Relaxed point defects in BaCoIrAs2 (P4/nmm)

Each is one defect in a periodic cell, named by the atoms that it adds and removes. Nearby atoms may have rearranged, and its site needn't be the most stable one. Unless it was free, the lattice is the bulk crystal's, which may come from another functional.

One Ba vacancy (As40Ba19Co20Ir20, net moment 0.6 μB), relaxed in r2SCAN:
99
Lattice="-4.0424 -8.0849 0 8.0849 -4.0424 0 0 -8.0849 25.2564" pbc="T T T"
Co 3.024 -7.058 0.005
Co 5.04 -5.062 0.005
Co 1.025 -5.047 0.005
Co 3.038 -3.044 0.005
As -1.005 -9.094 1.099
As 3.027 -9.093 1.099
As 7.075 -5.056 1.099
As -1.01 -5.045 1.099
As 3.032 -5.051 1.172
Ba 1.189 -11.128 3.011
Ba 5.042 -7.25 3.012
Ba 0.832 -7.062 3.012
Ba 1.022 -2.854 3.012
As -1.021 -9.078 4.95
As 3.043 -9.114 4.95
As 3.032 -5.054 4.879
As 3.049 -13.128 4.95
As -1.029 -5.064 4.95
Ir -1.008 -11.125 6.297
Ir 1.011 -9.095 6.324
Ir 3.03 -7.067 6.296
Ir 7.074 -7.075 6.326
Ir 1.019 -5.051 6.297
Ir 5.045 -5.055 6.298
Ir 3.035 -11.119 6.36
Ir -3.03 -9.092 6.36
Ir 5.051 -9.099 6.361
Ir -1.015 -7.073 6.36
As 1.001 -11.123 7.7
As 1.02 -7.066 7.7
As 5.045 -7.064 7.7
As 1.018 -3.041 7.699
As 5.053 -11.117 7.753
Ba 3.027 -13.141 9.642
Ba -1.008 -9.102 9.642
Ba 3.029 -9.091 9.642
Ba 7.08 -9.093 9.642
Ba 3.032 -5.054 9.645
As -3.032 -11.117 11.497
As 1.011 -11.118 11.498
As 5.053 -11.119 11.505
As 1.009 -7.076 11.496
As 5.052 -7.077 11.497
Co 3.031 -15.157 12.634
Co 1.011 -13.14 12.633
Co 5.054 -13.14 12.638
Co -1.011 -11.115 12.632
Co 3.031 -11.114 12.637
Co 1.012 -9.097 12.634
Co 5.055 -9.098 12.637
Co -1.011 -7.073 12.637
Co 3.03 -7.072 12.632
Co 1.012 -5.054 12.632
As -1.01 -13.136 13.768
As 3.031 -13.136 13.77
As -1.009 -9.095 13.77
As 3.032 -9.091 13.77
As 7.077 -9.093 13.769
Ba 1.011 -15.158 15.642
Ba -3.032 -11.117 15.642
Ba 1.01 -11.116 15.641
Ba 5.053 -11.117 15.643
Ba 1.011 -7.073 15.64
As 3.031 -17.18 17.549
As -1.009 -13.138 17.549
As 3.032 -13.139 17.55
As -1.012 -9.098 17.549
As 3.033 -9.098 17.548
Ir -1.011 -15.16 18.937
Ir 3.031 -15.16 18.942
Ir -3.032 -13.138 18.938
Ir 1.011 -13.137 18.942
Ir 5.053 -13.139 18.943
Ir -1.011 -11.117 18.942
Ir 3.033 -11.117 18.942
Ir 7.075 -11.117 18.938
Ir 1.011 -9.095 18.937
Ir 5.053 -9.096 18.942
As 1.009 -15.158 20.331
As 5.053 -15.161 20.331
As 1.011 -11.114 20.331
As 5.055 -11.116 20.332
As 1.011 -7.074 20.329
Ba 3.032 -17.178 22.237
Ba -1.008 -13.139 22.237
Ba 3.032 -13.138 22.231
Ba 7.072 -13.138 22.237
Ba 3.031 -9.098 22.237
As -3.033 -15.161 24.087
As 1.01 -15.151 24.115
As 5.043 -15.16 24.115
As 1.019 -11.119 24.115
As 5.051 -11.128 24.115
Co 3.037 -19.201 25.231
Co 1.012 -17.182 25.23
Co 5.052 -17.187 25.23
Co -1.018 -15.155 25.23
Co -1.012 -11.114 25.23
Co 1.013 -9.091 25.23
